Relaxed structures from a DFT study of a vacancy of O at the 180° domain wall on (010) in polar orthorhombic (Pca21) Hf0.5Zr0.5O2

They can include metastable forms and reference structures, such as a clean host or a free molecule. Learned potentials proposed many of the starting structures, and made any amorphous part.

The defect with the wall at one place (Hf28O111Zr28, charge +2), relaxed in r2SCAN+rVV10:
167
Lattice="5.0629 5.2509 0 -5.0629 5.2509 0 0.001 0.0001 35.2089" pbc="T T T"
O -1.263 1.373 0.228
O -3.809 6.508 0.23
O 1.254 6.508 0.23
O -1.262 6.624 0.229
Hf 0.031 2.806 1.16
Zr -2.502 5.072 1.164
Zr 2.561 5.072 1.164
Hf 0.031 8.057 1.16
O -3.147 3.266 2.104
O 1.915 3.266 2.104
O -0.608 4.56 2.133
O -0.608 9.811 2.133
O -0.591 1.932 2.888
O -3.135 5.894 2.912
O 1.928 5.894 2.912
O -0.591 7.183 2.888
Zr -2.47 7.699 3.842
Zr 2.593 7.699 3.842
Hf 0.061 0.17 3.851
Hf 0.061 5.421 3.851
O -1.2 3.863 4.812
O -3.747 3.999 4.809
O 1.316 3.999 4.809
O -1.2 9.114 4.812
O -1.191 1.236 5.237
O 1.326 1.374 5.24
O -1.191 6.487 5.238
O 1.326 6.625 5.239
Hf 0.067 2.792 6.164
Zr -2.464 5.071 6.168
Zr 2.598 5.071 6.167
Hf 0.068 8.043 6.164
O -3.123 3.266 7.136
O 1.939 3.267 7.138
O -0.579 4.547 7.163
O -0.579 9.798 7.162
O -0.568 1.929 7.918
O -3.109 5.881 7.946
O 1.954 5.88 7.944
O -0.568 7.181 7.918
Zr -2.456 7.69 8.845
Zr 2.606 7.686 8.846
Hf 0.075 0.169 8.855
Hf 0.076 5.419 8.857
O 1.308 3.877 9.826
O -1.207 3.978 9.827
O 1.309 9.126 9.819
O -1.208 9.231 9.823
O -1.179 1.238 10.277
O -1.18 6.487 10.276
O -3.726 6.618 10.27
O 1.338 6.614 10.271
Hf 0.042 2.787 11.156
Zr -2.498 5.066 11.153
Zr 2.575 5.063 11.162
Hf 0.039 8.04 11.158
O -1.814 3.277 12.164
O 0.712 4.514 12.209
O -1.824 8.512 12.16
O 0.69 9.785 12.181
O 0.649 1.917 12.933
O 0.664 7.162 12.915
O -1.878 5.871 12.96
O 3.201 5.869 12.96
Hf -0.03 5.408 13.836
Zr -2.553 7.699 13.841
Zr 2.54 7.688 13.825
Hf 0.005 0.152 13.856
O 1.295 9.084 14.833
O 1.263 3.812 14.94
O -1.214 3.993 14.919
O 3.819 4.004 14.886
O -1.287 1.398 15.287
O 1.219 6.436 15.258
O -3.836 6.452 15.302
O -1.29 6.683 15.26
Zr 2.51 5.088 16.139
Zr -2.504 5.085 16.189
Hf 0.051 8.018 16.163
Hf -0.008 2.739 16.256
O -4.227 4.454 17.205
O -1.708 3.378 17.338
O 0.872 4.351 17.416
O -1.546 8.794 17.392
O -1.773 6.038 17.862
O 3.098 6.031 17.871
O 0.673 7.13 17.913
O 0.688 1.724 18.053
Hf 4.743 5.183 18.666
Zr 2.441 2.56 18.796
Hf -0.103 5.385 18.874
Zr 2.449 7.772 18.932
O 1.093 9.184 19.904
O 1.12 3.632 20.043
O -1.405 4.13 19.986
O 3.61 4.051 19.963
O -1.169 1.406 20.219
O 1.095 6.431 20.287
O -1.685 6.724 20.325
Hf -0.176 8.034 21.309
Hf -0.234 2.868 21.391
Zr -2.687 5.088 21.427
Zr 2.387 5.073 21.356
O -1.981 3.379 22.314
O 3.184 3.372 22.342
O 0.567 9.751 22.271
O 0.611 4.529 22.364
O 0.803 1.76 22.709
O 3.212 6.035 22.93
O -1.834 5.959 23.002
O 0.623 7.152 22.953
Hf -0.117 0.155 24
Zr -2.61 7.721 24.018
Hf -0.089 5.434 24.059
Zr 2.396 7.718 24.068
O 1.133 3.825 24.952
O -1.389 4.048 24.954
O 3.68 4.058 24.96
O 1.119 9.106 24.953
O 1.152 1.228 25.27
O -1.345 1.407 25.329
O 1.175 6.489 25.364
O -1.352 6.672 25.367
Hf -0.107 2.801 26.365
Zr -2.644 5.107 26.377
Zr 2.435 5.085 26.392
Hf -0.105 8.063 26.385
O -1.942 3.301 27.286
O 3.133 3.302 27.305
O 0.588 4.551 27.316
O 0.587 9.811 27.319
O 0.64 1.903 27.998
O -1.896 5.932 28.045
O 3.174 5.943 28.041
O 0.621 7.165 28.024
Hf -0.06 0.179 29.065
Hf -0.061 5.426 29.061
Zr -2.591 7.713 29.063
Zr 2.469 7.722 29.057
O 1.187 3.863 29.979
O -1.329 4.024 29.979
O 3.735 4.026 29.98
O 1.187 9.118 29.981
O -1.309 1.394 30.393
O -3.857 6.497 30.392
O 1.208 6.496 30.393
O -1.309 6.64 30.398
Hf -0.059 2.806 31.383
Zr -2.59 5.084 31.391
Zr 2.472 5.085 31.39
Hf -0.058 8.056 31.382
O -1.922 3.276 32.304
O 3.141 3.275 32.303
O 0.599 4.567 32.328
O 0.599 9.817 32.329
O 0.626 1.934 33.078
O -1.896 5.901 33.108
O 3.168 5.902 33.106
O 0.626 7.186 33.078
Hf -0.016 0.183 34.073
Hf -0.016 5.434 34.073
Zr -2.546 7.702 34.067
Zr 2.516 7.701 34.068
O -1.235 3.881 34.984
O -3.783 4.001 34.987
O 1.28 4.001 34.987
O -1.235 9.132 34.984

The defect with the wall at one place (Hf28O111Zr28, charge +2), relaxed in r2SCAN+rVV10:
167
Lattice="5.0629 5.2509 0 -5.0629 5.2509 0 0.001 0.0001 35.2089" pbc="T T T"
O -1.276 1.396 0.22
O -3.825 6.517 0.221
O 1.238 6.52 0.222
O -1.278 6.644 0.22
Hf 0.026 2.818 1.098
Zr -2.515 5.096 1.104
Zr 2.552 5.095 1.108
Hf 0.016 8.072 1.105
O -3.193 3.313 2.123
O 1.889 3.299 2.102
O -0.653 4.55 2.145
O -0.637 9.82 2.135
O -0.581 1.961 2.881
O -3.133 5.916 2.905
O 1.915 5.924 2.888
O -0.602 7.214 2.877
Hf 0.081 0.179 3.8
Hf 0.055 5.443 3.781
Zr -2.477 7.724 3.791
Zr 2.624 7.727 3.772
O 1.28 4.041 4.785
O -1.211 9.121 4.83
O -1.24 3.881 4.874
O -3.746 4.063 4.885
O 3.894 6.449 5.197
O -1.171 6.475 5.223
O 1.359 6.697 5.21
O 1.349 1.421 5.254
Hf 0.031 2.788 6.135
Zr 2.543 5.115 6.114
Hf 0.077 8.041 6.083
Zr -2.456 5.138 6.21
O 1.756 3.382 7.135
O -0.765 4.431 7.324
O 1.693 8.736 7.346
O -0.907 9.548 7.347
O -0.694 1.78 7.78
O -0.519 7.04 7.78
O 1.907 5.953 7.882
O -3.169 6.115 8.033
Zr -2.147 7.937 8.602
Zr -2.351 2.497 8.805
Hf -4.913 5.3 8.754
Hf 0.146 5.357 8.895
O -1.054 3.745 9.943
O 1.474 3.945 9.853
O -1.005 9.066 9.91
O -3.599 4.238 9.994
O -1.234 6.456 10.174
O 1.493 6.694 10.232
O -0.722 1.149 10.27
Zr 2.78 5.081 11.276
Hf 0.21 8.04 11.295
Hf 0.199 2.797 11.357
Zr -2.232 5.015 11.354
O 2.023 3.29 12.172
O -3.081 3.286 12.281
O -0.494 4.446 12.301
O -0.582 9.698 12.317
O -3.264 6.034 12.735
O -0.629 1.857 12.922
O 1.956 5.905 12.922
O -0.599 7.038 12.857
Hf 0.142 0.152 13.977
Hf 0.19 5.404 14.023
Zr -2.35 7.714 13.953
Zr 2.687 7.687 14.003
O -1.067 3.821 14.908
O -3.616 4.043 14.898
O 1.459 4.011 14.896
O -1.071 9.062 14.919
O -3.638 6.642 15.238
O -1.103 1.196 15.317
O -1.112 6.462 15.279
O 1.402 6.628 15.311
Hf 0.17 2.767 16.317
Zr -2.364 5.072 16.329
Zr 2.699 5.058 16.346
Hf 0.16 8.037 16.332
O -3.066 3.274 17.24
O 1.996 3.264 17.243
O -0.516 4.527 17.262
O -0.529 9.775 17.283
O -0.561 1.892 17.97
O -3.116 5.917 17.983
O 1.961 5.911 18.001
O -0.569 7.133 17.963
Hf 0.122 0.161 19.018
Hf 0.123 5.405 19.011
Zr -2.409 7.696 19.012
Zr 2.656 7.699 19.008
O -1.126 3.848 19.93
O -3.671 4.008 19.928
O 1.391 4.005 19.929
O -1.127 9.097 19.933
O -1.146 1.231 20.347
O -1.145 6.478 20.342
O -3.691 6.625 20.348
O 1.37 6.626 20.346
Hf 0.121 2.792 21.332
Zr -2.41 5.071 21.343
Zr 2.651 5.071 21.342
Hf 0.121 8.042 21.331
O -3.079 3.264 22.254
O 1.983 3.265 22.255
O -0.535 4.556 22.278
O -0.535 9.807 22.278
O -0.564 1.927 23.029
O -0.565 7.177 23.027
O -3.104 5.893 23.058
O 1.959 5.894 23.058
Hf 0.079 0.178 24.021
Hf 0.079 5.429 24.022
Zr -2.454 7.697 24.019
Zr 2.609 7.697 24.019
O 1.298 3.879 24.935
O -1.218 3.999 24.935
O 3.845 3.999 24.935
O 1.299 9.13 24.934
O -1.192 1.256 25.39
O 1.323 1.372 25.386
O -1.191 6.507 25.39
O 1.323 6.623 25.386
Hf 0.03 2.808 26.316
Zr -2.5 5.074 26.323
Zr 2.563 5.074 26.324
Hf 0.03 8.059 26.317
O -1.854 3.271 27.262
O -4.396 4.565 27.291
O 0.667 4.565 27.291
O -1.854 8.522 27.262
O 0.652 1.94 28.046
O 0.653 7.191 28.046
O -1.868 5.902 28.071
O 3.195 5.902 28.071
Hf 0 0.181 29.008
Hf 0 5.432 29.007
Zr -2.532 7.709 29.001
Zr 2.531 7.709 29.001
O 1.261 3.877 29.97
O -1.256 4.012 29.966
O 3.807 4.012 29.966
O 1.261 9.128 29.969
O -1.265 1.389 30.397
O -3.812 6.502 30.395
O 1.251 6.502 30.395
O -1.265 6.639 30.397
Hf -0.007 2.81 31.32
Zr -2.537 5.088 31.325
Zr 2.525 5.089 31.326
Hf -0.006 8.06 31.318
O -1.878 3.287 32.294
O 0.638 4.568 32.319
O -1.879 8.538 32.293
O 0.639 9.818 32.319
O 0.629 1.953 33.074
O -1.895 5.904 33.102
O 3.168 5.903 33.103
O 0.629 7.204 33.073
Hf -0.016 0.193 34.01
Hf -0.015 5.447 34.011
Zr -2.545 7.713 34.002
Zr 2.517 7.714 34.005
O -1.248 3.905 34.981
O -3.794 4.006 34.982
O 1.268 4.009 34.979
O -1.247 9.154 34.976

The defect with the wall at one place (Hf28O111Zr28, charge +2), relaxed in r2SCAN+rVV10:
167
Lattice="5.0629 5.2509 0 -5.0629 5.2509 0 0.001 0.0001 35.2089" pbc="T T T"
O -1.267 1.368 0.227
O -3.814 6.497 0.228
O 1.249 6.497 0.228
O -1.267 6.619 0.227
Hf 0.028 2.797 1.135
Zr -2.504 5.066 1.137
Zr 2.559 5.066 1.137
Hf 0.029 8.047 1.135
O 1.907 3.263 2.106
O -0.615 4.547 2.133
O 1.909 8.513 2.104
O -0.616 9.796 2.135
O -0.587 1.928 2.888
O -3.133 5.883 2.911
O 1.932 5.881 2.912
O -0.586 7.179 2.888
Hf 0.063 0.162 3.826
Hf 0.064 5.412 3.827
Zr -2.468 7.688 3.815
Zr 2.593 7.689 3.816
O -1.207 3.856 4.814
O -3.755 3.99 4.806
O 1.31 3.989 4.814
O -1.208 9.104 4.817
O -1.185 6.471 5.235
O 3.879 6.474 5.238
O -3.73 6.62 5.242
O 1.333 6.616 5.241
Hf 0.064 2.779 6.14
Zr -2.471 5.065 6.144
Zr 2.599 5.064 6.147
Hf 0.064 8.029 6.141
O -3.123 3.253 7.125
O 1.92 3.272 7.152
O -0.607 4.519 7.178
O -0.582 9.781 7.171
O -0.56 1.916 7.917
O -0.575 7.166 7.904
O -3.107 5.869 7.953
O 1.954 5.864 7.954
Hf 0.084 0.154 8.843
Hf 0.067 5.409 8.83
Zr -2.463 7.679 8.832
Zr 2.625 7.685 8.81
O 1.325 9.112 9.782
O -1.217 9.209 9.826
O -1.185 3.949 9.87
O 1.29 3.863 9.869
O -1.169 1.225 10.286
O -1.173 6.488 10.254
O -3.719 6.627 10.304
O 1.342 6.608 10.262
Zr 2.539 5.076 11.099
Hf 0.068 8.028 11.123
Hf 0.02 2.761 11.21
Zr -2.48 5.063 11.151
O -4.312 4.518 12.111
O -1.788 3.306 12.243
O 0.778 4.412 12.32
O -1.65 8.702 12.269
O -1.816 5.975 12.874
O 3.06 5.965 12.896
O 0.623 7.183 12.925
O 0.67 1.77 13.057
Hf 4.782 5.233 13.66
Zr -2.586 7.782 13.769
Hf -0.088 5.409 13.857
Zr 2.463 7.758 13.907
O 3.655 4.026 14.904
O -1.373 4.1 14.931
O 1.133 9.223 14.85
O 1.16 3.663 14.989
O -1.134 1.39 15.21
O 1.143 6.457 15.267
O -1.618 6.701 15.3
Hf -0.189 2.882 16.346
Zr 2.433 5.071 16.306
Hf -0.136 8.041 16.269
Zr -2.645 5.074 16.388
O 0.6 9.758 17.228
O -1.945 3.369 17.27
O 3.21 3.365 17.292
O 0.637 4.544 17.315
O 0.82 1.77 17.676
O 3.224 6.023 17.902
O 0.636 7.162 17.925
O -1.821 5.953 17.973
Hf -0.092 0.158 18.962
Hf -0.064 5.436 19.02
Zr -2.584 7.721 18.98
Zr 2.42 7.716 19.031
O 1.157 3.828 19.909
O -1.365 4.046 19.913
O 3.704 4.056 19.919
O 1.143 9.109 19.913
O 1.175 1.232 20.231
O -1.321 1.406 20.292
O 1.198 6.491 20.327
O -1.328 6.671 20.33
Hf -0.086 2.803 21.326
Zr -2.622 5.107 21.337
Hf -0.083 8.064 21.346
Zr 2.457 5.085 21.353
O -1.921 3.302 22.247
O 3.154 3.303 22.267
O 0.609 4.551 22.278
O 0.607 9.812 22.282
O 0.655 1.903 22.957
O -1.881 5.934 23.004
O 3.189 5.945 23
O 0.636 7.165 22.984
Hf -0.05 0.178 24.026
Hf -0.052 5.425 24.022
Zr -2.582 7.716 24.024
Zr 2.479 7.724 24.018
O 1.193 3.858 24.946
O -1.323 4.029 24.946
O 3.741 4.031 24.947
O 1.193 9.113 24.948
O -3.848 6.492 25.35
O -1.3 1.401 25.35
O 1.217 6.49 25.351
O -1.3 6.647 25.356
Hf -0.05 2.802 26.349
Hf -0.049 8.052 26.348
Zr -2.582 5.088 26.357
Zr 2.48 5.089 26.355
O -1.893 3.29 27.288
O 3.17 3.289 27.288
O 0.63 4.55 27.314
O 0.63 9.8 27.315
O 0.646 1.915 28.022
O 3.19 5.922 28.048
O 0.646 7.166 28.023
O -1.874 5.921 28.051
Hf -0.033 0.172 29.039
Hf -0.033 5.423 29.039
Zr -2.564 7.71 29.032
Zr 2.498 7.71 29.032
O 1.221 3.862 29.979
O -1.295 4.014 29.977
O 3.768 4.014 29.977
O 1.221 9.113 29.979
O -1.29 1.384 30.396
O -3.837 6.49 30.394
O 1.227 6.49 30.394
O -1.29 6.635 30.396
Hf -0.035 2.798 31.356
Zr -2.567 5.078 31.362
Zr 2.496 5.078 31.362
Hf -0.035 8.049 31.356
O -1.902 3.27 32.301
O 0.618 4.557 32.327
O -1.902 8.522 32.302
O 0.619 9.808 32.327
O 0.628 1.932 33.078
O -1.893 5.891 33.107
O 3.17 5.891 33.107
O 0.628 7.183 33.078
Hf -0.014 0.175 34.047
Hf -0.015 5.426 34.047
Zr -2.545 7.694 34.039
Zr 2.518 7.694 34.039
O -1.24 3.877 34.982
O -3.788 3.989 34.986
O 1.275 3.989 34.986
O -1.24 9.128 34.983

The defect with the wall at one place (Hf28O111Zr28, charge +2), relaxed in r2SCAN+rVV10:
167
Lattice="5.0629 5.2509 0 -5.0629 5.2509 0 0.001 0.0001 35.2089" pbc="T T T"
O -1.296 1.378 0.225
O -3.843 6.509 0.229
O 1.22 6.509 0.229
O -1.296 6.629 0.225
Hf -0.007 2.808 1.135
Zr -2.538 5.079 1.14
Zr 2.524 5.08 1.139
Hf -0.006 8.059 1.134
O 1.864 3.279 2.106
O -0.658 4.558 2.135
O 1.863 8.53 2.107
O -0.658 9.809 2.134
O -0.639 1.945 2.887
O -3.182 5.895 2.912
O 1.881 5.896 2.912
O -0.64 7.195 2.886
Hf 0.006 0.179 3.826
Hf 0.007 5.432 3.826
Zr -2.524 7.706 3.816
Zr 2.537 7.706 3.818
O -1.272 3.872 4.821
O -3.818 4.011 4.819
O 1.245 4.012 4.817
O -1.27 9.121 4.817
O 1.269 1.395 5.235
O -1.248 6.486 5.236
O 3.816 6.488 5.236
O 1.268 6.65 5.235
Hf -0.004 2.796 6.14
Zr -2.544 5.091 6.146
Zr 2.524 5.088 6.149
Hf -0.014 8.049 6.147
O 1.828 3.301 7.161
O -0.712 4.523 7.197
O 4.365 4.538 7.189
O 1.809 8.565 7.174
O -0.661 1.934 7.904
O -3.21 5.912 7.931
O 1.836 5.92 7.912
O -0.679 7.186 7.905
Hf 0.011 0.164 8.841
Hf -0.013 5.426 8.826
Zr -2.543 7.708 8.837
Zr 2.552 7.71 8.811
O 1.22 4.018 9.819
O -1.304 3.875 9.889
O -3.816 4.03 9.896
O -1.276 9.111 9.864
O 3.823 6.449 10.242
O 1.278 1.38 10.303
O -1.236 6.477 10.282
O 1.29 6.655 10.257
Zr 2.487 5.094 11.148
Hf 0.023 8.028 11.123
Hf -0.031 2.783 11.166
Zr -2.518 5.097 11.236
O 1.782 3.296 12.117
O -0.701 4.511 12.263
O 1.793 8.606 12.258
O -0.845 9.622 12.308
O -0.74 1.847 12.851
O -0.542 7.106 12.907
O 1.882 5.843 12.998
O -3.22 6.019 13.15
Zr -2.291 7.904 13.696
Hf -0.009 0.115 13.796
Hf 0.006 5.395 13.931
Zr 2.556 7.696 13.89
O 1.28 3.582 14.917
O -1.258 3.995 14.908
O 3.821 4.026 14.911
O 1.254 9.167 14.895
O -0.961 1.25 15.304
O -1.397 6.555 15.279
O 1.312 6.581 15.307
Hf -0.052 2.857 16.348
Zr 2.571 5.055 16.312
Hf -0.002 8.028 16.285
Zr -2.498 5.011 16.357
O -4.346 4.51 17.244
O 0.707 4.571 17.244
O -1.819 3.315 17.267
O -1.79 8.571 17.26
O 0.866 1.791 17.753
O 3.282 5.966 17.939
O -1.761 5.92 17.981
O 0.708 7.162 17.966
Hf 0.014 0.142 18.978
Hf 0.022 5.42 19.013
Zr -2.489 7.696 18.987
Zr 2.514 7.698 19.043
O 1.244 3.824 19.888
O -1.275 4.023 19.915
O 3.798 4.028 19.914
O 1.238 9.096 19.926
O -1.231 1.384 20.302
O -3.793 6.475 20.259
O 1.285 6.476 20.335
O -1.233 6.639 20.333
Hf 0 2.794 21.324
Zr -2.536 5.085 21.342
Zr 2.54 5.066 21.348
Hf -0.003 8.047 21.348
O -1.845 3.282 22.25
O 0.682 4.541 22.275
O -1.842 8.53 22.26
O 0.678 9.798 22.285
O 0.71 1.893 22.967
O -1.82 5.921 23.011
O 3.245 5.928 23.004
O 0.697 7.151 22.991
Hf 0.005 0.166 24.026
Hf 0.006 5.412 24.023
Zr -2.528 7.705 24.025
Zr 2.535 7.712 24.019
O 1.243 3.849 24.947
O -1.273 4.019 24.946
O 3.79 4.02 24.946
O 1.244 9.103 24.95
O -1.251 1.389 25.353
O -3.799 6.485 25.353
O 1.266 6.482 25.354
O -1.25 6.635 25.357
Hf -0.009 2.797 26.348
Hf -0.008 8.047 26.347
Zr -2.539 5.078 26.357
Zr 2.523 5.079 26.355
O -1.858 3.282 27.288
O 0.663 4.546 27.315
O -1.858 8.532 27.287
O 0.662 9.797 27.315
O 0.67 1.91 28.024
O 3.213 5.92 28.05
O 0.67 7.161 28.025
O -1.851 5.918 28.052
Hf -0.015 0.169 29.037
Hf -0.015 5.42 29.037
Zr -2.548 7.709 29.031
Zr 2.514 7.709 29.032
O 1.232 3.861 29.979
O -1.285 4.014 29.976
O 3.778 4.015 29.976
O 1.232 9.112 29.98
O -1.281 1.383 30.396
O -3.827 6.492 30.395
O 1.236 6.492 30.395
O -1.28 6.634 30.397
Hf -0.033 2.802 31.353
Zr -2.563 5.079 31.36
Zr 2.5 5.079 31.36
Hf -0.033 8.053 31.354
O -1.907 3.272 32.3
O 3.156 3.272 32.3
O 0.611 4.563 32.326
O 0.611 9.814 32.326
O 0.613 1.937 33.079
O -1.91 5.898 33.107
O 3.153 5.898 33.107
O 0.613 7.188 33.079
Hf -0.036 0.182 34.044
Hf -0.036 5.433 34.044
Zr -2.567 7.703 34.038
Zr 2.496 7.703 34.037
O -1.268 3.888 34.984
O -3.815 3.998 34.986
O 1.247 3.998 34.987
O -1.268 9.139 34.983

The defect with the wall at one place (Hf28O111Zr28, charge +2), relaxed in r2SCAN+rVV10:
167
Lattice="5.0629 5.2509 0 -5.0629 5.2509 0 0.001 0.0001 35.2089" pbc="T T T"
O -1.241 1.382 0.219
O -3.789 6.512 0.224
O 1.274 6.512 0.224
O -1.241 6.633 0.219
Hf 0.049 2.813 1.127
Zr -2.483 5.085 1.133
Zr 2.58 5.085 1.132
Hf 0.049 8.064 1.126
O -3.145 3.286 2.102
O 1.919 3.286 2.1
O -0.602 4.564 2.13
O -0.602 9.815 2.128
O -0.581 1.952 2.88
O -3.124 5.903 2.905
O 1.939 5.904 2.905
O -0.583 7.203 2.878
Hf 0.066 0.188 3.816
Hf 0.067 5.441 3.817
Zr -2.464 7.715 3.807
Zr 2.597 7.715 3.81
O -1.212 3.881 4.817
O -3.757 4.023 4.815
O 1.304 4.024 4.811
O -1.211 9.13 4.812
O -1.185 1.245 5.228
O 1.33 1.407 5.227
O -1.187 6.493 5.228
O 1.329 6.664 5.228
Hf 0.056 2.806 6.131
Zr -2.485 5.104 6.139
Zr 2.584 5.102 6.143
Hf 0.045 8.06 6.139
O -3.209 3.336 7.183
O 1.875 3.321 7.16
O -0.668 4.524 7.203
O -0.65 9.796 7.192
O -0.602 1.94 7.891
O -3.152 5.931 7.918
O 1.895 5.94 7.9
O -0.624 7.194 7.887
Hf 0.085 0.173 8.832
Hf 0.058 5.439 8.812
Zr -2.473 7.727 8.824
Zr 2.63 7.731 8.803
O 1.283 4.048 9.825
O -1.238 3.873 9.913
O -3.743 4.07 9.93
O -1.207 9.112 9.872
O 3.901 6.443 10.227
O 1.367 6.703 10.24
O 1.356 1.427 10.284
O -1.163 6.469 10.255
Zr 2.545 5.117 11.15
Hf 0.082 8.039 11.121
Hf 0.033 2.786 11.171
Zr -2.452 5.14 11.249
O 1.757 3.38 12.168
O -0.76 4.435 12.354
O 1.695 8.733 12.385
O -0.907 9.549 12.384
O -0.704 1.782 12.816
O -0.528 7.041 12.819
O 1.899 5.95 12.918
O -3.178 6.113 13.069
Zr -2.156 7.937 13.638
Zr -2.363 2.49 13.845
Hf -4.926 5.307 13.79
Hf 0.134 5.36 13.933
O 1.457 3.942 14.882
O -1.021 9.073 14.941
O -1.071 3.755 14.966
O -3.618 4.239 15.03
O -1.247 6.465 15.222
O -0.742 1.161 15.311
O 1.477 6.681 15.273
Zr 2.766 5.068 16.308
Hf 0.197 8.044 16.329
Hf 0.183 2.813 16.385
Zr -2.246 5.008 16.389
O 2.038 3.247 17.173
O -3.052 3.252 17.279
O -0.469 4.482 17.299
O -0.561 9.723 17.322
O -3.227 5.987 17.838
O -0.579 7.072 17.93
O -0.6 1.89 17.992
O 1.975 5.868 17.992
Hf 0.093 0.157 19.022
Zr -2.407 7.69 18.997
Zr 2.642 7.67 19.038
Hf 0.144 5.418 19.064
O 1.334 3.844 19.891
O -1.189 3.995 19.901
O 1.324 9.115 19.899
O -1.196 9.225 19.918
O -1.161 6.505 20.339
O -3.689 6.589 20.303
O -1.155 1.232 20.372
O 1.357 6.595 20.36
Hf 0.07 2.78 21.322
Zr -2.464 5.055 21.339
Hf 0.066 8.047 21.334
Zr 2.606 5.041 21.355
O -1.811 3.245 22.227
O -1.808 8.498 22.246
O 0.706 4.545 22.252
O -4.353 4.551 22.262
O 0.725 1.899 22.993
O -1.799 5.893 23.03
O 3.257 5.89 23.041
O 0.716 7.157 23.008
Hf 0.053 0.157 24.027
Hf 0.054 5.407 24.02
Zr -2.478 7.69 24.027
Zr 2.583 7.696 24.019
O 1.296 3.847 24.94
O -1.22 4.002 24.939
O 3.844 4.001 24.943
O 1.297 9.099 24.943
O -1.199 1.374 25.36
O -3.747 6.478 25.357
O 1.316 6.478 25.358
O -1.199 6.62 25.361
Hf 0.044 2.79 26.341
Hf 0.045 8.039 26.342
Zr -2.486 5.068 26.352
Zr 2.576 5.07 26.351
O -1.807 3.274 27.283
O -4.351 4.54 27.31
O 0.712 4.541 27.309
O -1.809 8.524 27.283
O 0.718 1.906 28.023
O 3.259 5.911 28.05
O 0.718 7.157 28.024
O -1.804 5.91 28.051
Hf 0.036 0.165 29.032
Hf 0.036 5.416 29.032
Zr -2.497 7.704 29.027
Zr 2.566 7.704 29.028
O 1.285 3.858 29.975
O -1.232 4.01 29.972
O 3.83 4.01 29.972
O 1.285 9.109 29.975
O -1.228 1.38 30.393
O -3.776 6.489 30.391
O 1.288 6.489 30.392
O -1.228 6.631 30.393
Hf 0.02 2.8 31.347
Hf 0.02 8.051 31.347
Zr -2.51 5.077 31.355
Zr 2.553 5.077 31.355
O -1.853 3.272 32.296
O -4.399 4.563 32.321
O 0.664 4.563 32.321
O -1.853 8.523 32.296
O 0.667 1.938 33.074
O -1.857 5.898 33.102
O 3.206 5.898 33.102
O 0.667 7.189 33.074
Hf 0.018 0.184 34.037
Hf 0.018 5.435 34.037
Zr -2.513 7.705 34.032
Zr 2.55 7.705 34.031
O -1.214 3.892 34.979
O -3.76 4.001 34.98
O 1.302 4.001 34.98
O -1.214 9.143 34.978
